Relaxed crystal structures

YU2Ni9 (R-3m), relaxed in r2SCAN:
{"group": "R-3m", "cell": {"a": 4.863, "c": 24.221}, "sites": [["Y", "3a", 0, 0, 0], ["U", "6c", 0, 0, 0.1396], ["Ni", "3b", 0, 0, 0.5], ["Ni", "6c", 0, 0, 0.3331], ["Ni", "18h", 0.1661, 0.8339, 0.2502]]}

Y2Mn2Ni15 (R-3m), relaxed in r2SCAN:
{"group": "R-3m", "cell": {"a": 8.266, "c": 12.117}, "sites": [["Y", "6c", 0, 0, 0.3477], ["Mn", "6c", 0, 0, 0.1029], ["Ni", "9d", 0.5, 0, 0.5], ["Ni", "18f", 0.2951, 0, 0], ["Ni", "18h", 0.1663, 0.8337, 0.1778]]}

Y2Fe2Ni15 (R-3m), relaxed in r2SCAN:
{"group": "R-3m", "cell": {"a": 8.232, "c": 12.042}, "sites": [["Y", "6c", 0, 0, 0.3437], ["Fe", "6c", 0, 0, 0.0946], ["Ni", "9d", 0.5, 0, 0.5], ["Ni", "18f", 0.2961, 0, 0], ["Ni", "18h", 0.1654, 0.8346, 0.1768]]}
